Relaxed structures from a DFT study of these cases:
- a top In atom (originally bonded to 5 O) carrying 1 HCOO (the surface has 1 H on its O atoms) on bare bixbyite In2O3(111)
- the reaction In* + HCOOH(g) → In(HCOO)* + H* (on O) at a top In atom (originally bonded to 5 O) on bare bixbyite In2O3(111)

They can include metastable forms and reference structures, such as a clean host or a free molecule. Learned potentials proposed many of the starting structures, and made any amorphous part.

A slab (CH2In48O74), relaxed in r2SCAN+rVV10 with the first 40 atoms held:
125
Lattice="14.3236 0 0 -7.1618 12.4046 0 0 0 27.5" pbc="T T F"
O -0.072 6.263 6
O 1.769 9.211 6
O -1.705 9.331 6
O 3.417 6.011 6.369
O -3.668 6.436 6.37
O 0.243 12.359 6.369
O 10.505 0.03 6.508
O 8.788 2.981 6.468
O 1.933 3.287 6.508
O 5.347 3.3 6.468
O 7.343 6.12 6.468
O 9.039 9.083 6.508
In -0.003 8.268 6.784
In 6.966 1.944 6.857
In 9.152 5.06 6.857
In 5.36 5.396 6.857
In -1.804 5.543 6.966
In 3.259 8.071 6.965
In -1.463 11.191 6.966
In 10.611 2.016 7.104
In 3.6 2.203 7.105
In 1.517 5.307 7.093
In 7.267 8.181 7.105
In -3.327 8.433 7.094
In 1.802 11.065 7.093
In 0.326 2.225 7.333
In -5.4 11.005 7.333
In 5.066 11.575 7.333
O 1.904 0.682 7.372
O 12.775 1.308 7.37
O 6.798 10.41 7.373
O 5.116 0.781 7.595
O 11.085 4.04 7.595
O 5.277 7.579 7.595
O -0.346 4.232 7.854
O 3.665 9.989 7.854
O -3.326 10.585 7.854
O 1.596 7.308 8.069
O -1.633 7.364 8.07
O 0.03 10.133 8.069
O 7.218 2.197 8.961
O 5.461 5.048 8.958
O 8.806 5.144 8.953
O 10.515 1.812 9.235
O 3.467 2.384 9.241
O 7.497 8.209 9.222
O 1.937 4.859 9.372
O -3.906 8.294 9.365
O 1.973 11.646 9.371
O 0.299 1.988 9.463
O -5.603 11.155 9.472
O 5.277 11.683 9.47
In 10.512 3.991 9.742
In 5.337 1.31 9.782
In 12.576 1.361 9.802
In 5.608 7.122 9.751
In 6.847 10.21 9.794
In 2.03 0.843 9.867
In 0.022 4.122 9.981
In 7.153 4.129 9.997
In -3.585 10.335 9.969
In 3.57 10.329 9.969
In 1.744 6.904 10.116
In -2.036 7.433 10.12
In 0.302 10.459 10.122
In 8.704 1.144 10.194
In 3.816 4.28 10.201
In 8.98 6.977 10.172
O -0.307 6.249 10.501
O 1.871 8.992 10.476
O -1.571 9.525 10.481
O -1.941 3.409 10.553
O 5.182 9.033 10.569
O -3.284 12.377 10.586
O 6.812 0.065 10.72
O 10.856 5.88 10.709
O 3.801 6.484 10.689
O 5.535 3.114 11.028
O 8.875 3.216 10.993
O 7.135 6.091 10.956
O 7.134 10.508 11.841
O 1.535 0.976 11.923
O 12.733 0.992 11.875
O 0.305 3.95 12.139
O -3.835 10.078 12.091
O 3.495 10.685 12.084
O 3.262 4.262 12.286
O 9.215 7.495 12.341
O 9.031 0.689 12.351
In -0.306 6.016 12.638
O 1.547 6.952 12.568
O -1.892 7.571 12.584
In 2.084 9.097 12.61
In -1.75 9.653 12.618
O 0.365 10.265 12.563
In -1.616 3.003 12.749
In 10.729 6.081 12.837
In 3.72 6.26 12.828
In 5.35 9.587 12.835
In -3.838 12.215 12.824
In 7.023 0.111 12.853
In 11.047 0.193 12.963
In 8.63 9.473 12.977
In 7.15 12.333 13.045
In 1.89 2.806 13.052
In 8.937 2.88 13.096
In 7.383 6.349 13.063
In 5.155 3.261 13.209
O 3.713 1.753 13.404
O -1.939 4.98 13.449
O 5.578 5.367 13.352
O 3.803 8.248 13.44
O 6.981 2.158 13.512
O 8.996 4.979 13.471
O -1.877 11.556 13.456
O 10.893 2.255 13.574
O 6.928 8.336 13.582
O -5.48 11.348 13.921
O 5.396 11.466 13.911
O -0.043 1.95 14.028
H -0.074 2.029 14.988
O 2.01 3.782 15.007
O 4.265 3.798 15.266
C 3.093 3.909 15.665
H 2.955 4.169 16.729

A slab (CH2In48O74), relaxed in r2SCAN+rVV10 with the first 40 atoms held:
125
Lattice="14.3236 0 0 -7.1618 12.4046 0 0 0 27.5" pbc="T T F"
O -0.072 6.263 6
O 1.769 9.211 6
O -1.705 9.331 6
O 3.417 6.011 6.369
O -3.668 6.436 6.37
O 0.243 12.359 6.369
O 10.505 0.03 6.508
O 8.788 2.981 6.468
O 1.933 3.287 6.508
O 5.347 3.3 6.468
O 7.343 6.12 6.468
O 9.039 9.083 6.508
In -0.003 8.268 6.784
In 6.966 1.944 6.857
In 9.152 5.06 6.857
In 5.36 5.396 6.857
In -1.804 5.543 6.966
In 3.259 8.071 6.965
In -1.463 11.191 6.966
In 10.611 2.016 7.104
In 3.6 2.203 7.105
In 1.517 5.307 7.093
In 7.267 8.181 7.105
In -3.327 8.433 7.094
In 1.802 11.065 7.093
In 0.326 2.225 7.333
In -5.4 11.005 7.333
In 5.066 11.575 7.333
O 1.904 0.682 7.372
O 12.775 1.308 7.37
O 6.798 10.41 7.373
O 5.116 0.781 7.595
O 11.085 4.04 7.595
O 5.277 7.579 7.595
O -0.346 4.232 7.854
O 3.665 9.989 7.854
O -3.326 10.585 7.854
O 1.596 7.308 8.069
O -1.633 7.364 8.07
O 0.03 10.133 8.069
O 7.22 2.2 8.96
O 5.456 5.048 8.96
O 8.807 5.139 8.951
O 10.523 1.814 9.237
O 3.469 2.386 9.238
O 7.49 8.205 9.221
O 1.937 4.861 9.372
O -3.907 8.293 9.364
O 1.974 11.654 9.361
O 0.306 1.994 9.464
O -5.601 11.141 9.466
O 5.283 11.69 9.473
In 10.51 3.992 9.74
In 2.042 0.825 9.813
In 5.342 1.31 9.781
In 12.584 1.364 9.805
In 5.585 7.114 9.775
In 6.843 10.2 9.79
In 0.016 4.138 9.967
In 7.148 4.129 10.002
In -3.583 10.331 9.97
In 3.57 10.337 9.965
In 1.765 6.904 10.134
In -2.039 7.433 10.117
In 0.305 10.46 10.118
In 8.707 1.146 10.19
In 3.82 4.291 10.211
In 8.976 6.976 10.164
O -0.314 6.247 10.493
O 1.875 9.005 10.467
O -1.571 9.526 10.48
O -1.94 3.412 10.554
O 5.174 9.035 10.56
O -3.278 12.377 10.587
O 6.818 0.064 10.717
O 10.855 5.879 10.709
O 3.8 6.459 10.759
O 7.143 6.09 10.945
O 5.535 3.099 11.034
O 8.874 3.215 10.992
O 7.128 10.494 11.839
O 1.53 0.914 11.865
O 12.756 1.011 11.892
O 0.296 3.95 12.138
O -3.838 10.076 12.094
O 3.499 10.705 12.074
O 3.239 4.198 12.268
O 9.21 7.492 12.336
O 9.04 0.698 12.351
O 1.52 6.975 12.525
In -0.316 6.045 12.631
O -1.907 7.579 12.582
In 2.091 9.103 12.603
In -1.75 9.66 12.615
O 0.364 10.272 12.564
In -1.625 3.019 12.744
In 7.036 0.101 12.848
In 10.722 6.081 12.835
In 5.341 9.573 12.835
In -3.84 12.205 12.83
In 1.877 2.739 12.879
In 11.052 0.198 12.962
In 3.649 6.208 12.983
In 8.625 9.463 12.978
In 7.149 12.313 13.033
In 8.931 2.878 13.095
In 7.373 6.342 13.053
In 5.15 3.249 13.219
O 5.591 5.343 13.305
O 3.795 8.263 13.428
O -1.882 11.569 13.448
O 3.639 1.762 13.476
O 6.975 2.14 13.51
O -1.931 4.99 13.451
O 9 4.973 13.47
O 10.9 2.26 13.577
O 6.927 8.331 13.586
O -5.487 11.345 13.919
O 5.402 11.473 13.912
O 0.078 1.987 14.038
O 2.955 5.443 14.926
H 0.036 1.97 15
O 4.427 3.759 15.309
C 3.581 4.606 15.648
H 3.314 4.628 16.72

A slab (CH2In48O74), relaxed in r2SCAN+rVV10 with the first 40 atoms held:
125
Lattice="14.3236 0 0 -7.1618 12.4046 0 0 0 27.5" pbc="T T F"
O -0.072 6.263 6
O 1.769 9.211 6
O -1.705 9.331 6
O 3.417 6.011 6.369
O -3.668 6.436 6.37
O 0.243 12.359 6.369
O 10.505 0.03 6.508
O 8.788 2.981 6.468
O 1.933 3.287 6.508
O 5.347 3.3 6.468
O 7.343 6.12 6.468
O 9.039 9.083 6.508
In -0.003 8.268 6.784
In 6.966 1.944 6.857
In 9.152 5.06 6.857
In 5.36 5.396 6.857
In -1.804 5.543 6.966
In 3.259 8.071 6.965
In -1.463 11.191 6.966
In 10.611 2.016 7.104
In 3.6 2.203 7.105
In 1.517 5.307 7.093
In 7.267 8.181 7.105
In -3.327 8.433 7.094
In 1.802 11.065 7.093
In 0.326 2.225 7.333
In -5.4 11.005 7.333
In 5.066 11.575 7.333
O 1.904 0.682 7.372
O 12.775 1.308 7.37
O 6.798 10.41 7.373
O 5.116 0.781 7.595
O 11.085 4.04 7.595
O 5.277 7.579 7.595
O -0.346 4.232 7.854
O 3.665 9.989 7.854
O -3.326 10.585 7.854
O 1.596 7.308 8.069
O -1.633 7.364 8.07
O 0.03 10.133 8.069
O 7.216 2.199 8.961
O 5.449 5.042 8.965
O 8.806 5.143 8.955
O 10.511 1.815 9.233
O 3.485 2.379 9.237
O 7.489 8.214 9.231
O 1.931 4.856 9.375
O -3.914 8.289 9.355
O 1.974 11.645 9.37
O 0.304 1.987 9.471
O -5.596 11.161 9.477
O 5.276 11.681 9.464
In 5.352 1.3 9.763
In 12.573 1.363 9.822
In 10.524 3.988 9.754
In 5.594 7.122 9.76
In 6.849 10.224 9.823
In 2.04 0.854 9.861
In 0.001 4.133 9.982
In 7.155 4.131 9.987
In -3.585 10.323 9.953
In 3.576 10.336 9.973
In 1.733 6.904 10.116
In -2.049 7.435 10.116
In 0.305 10.454 10.116
In 8.713 1.144 10.195
In 3.798 4.264 10.21
In 8.97 6.976 10.173
O -0.317 6.28 10.488
O 1.871 8.993 10.481
O -1.572 9.528 10.479
O -1.938 3.405 10.574
O 5.181 9.032 10.582
O -3.257 12.365 10.578
O 6.819 0.06 10.71
O 10.843 5.886 10.711
O 3.787 6.45 10.713
O 5.535 3.099 11.039
O 8.866 3.216 10.993
O 7.117 6.083 10.962
O 1.705 1.027 11.938
O 12.711 0.964 11.868
O 7.126 10.574 11.867
O 0.324 4.054 12.108
O -3.849 10.044 12.069
O 3.482 10.694 12.087
O 3.293 4.147 12.332
O 9.197 7.496 12.343
O 9.02 0.692 12.357
In -0.339 6.041 12.631
O 1.539 6.953 12.57
O -1.914 7.581 12.587
In 2.085 9.103 12.615
In -1.755 9.653 12.613
O 0.352 10.266 12.582
In -3.875 12.148 12.747
In 7.028 0.099 12.837
In 10.707 6.064 12.841
In 3.659 6.245 12.843
In -1.546 2.965 12.853
In 5.341 9.619 12.853
In 11.049 0.201 12.98
In 8.599 9.486 12.971
In 1.755 2.854 13.146
In 8.943 2.877 13.096
In 7.368 6.374 13.063
In -0.009 0.026 13.15
In 5.216 3.335 13.183
O -1.959 4.98 13.443
O 5.542 5.42 13.382
O 3.798 8.246 13.435
O -1.909 11.582 13.422
O 6.959 2.155 13.509
O 8.956 4.977 13.47
O 10.883 2.257 13.577
O 6.912 8.354 13.584
O 3.747 1.678 13.651
O -5.464 11.35 13.923
O 5.383 11.471 13.939
O 0.009 1.991 13.959
H 3.935 1.562 14.592
O 2.251 4.033 14.975
O 4.456 3.637 15.325
C 3.315 4.031 15.66
H 3.219 4.435 16.683
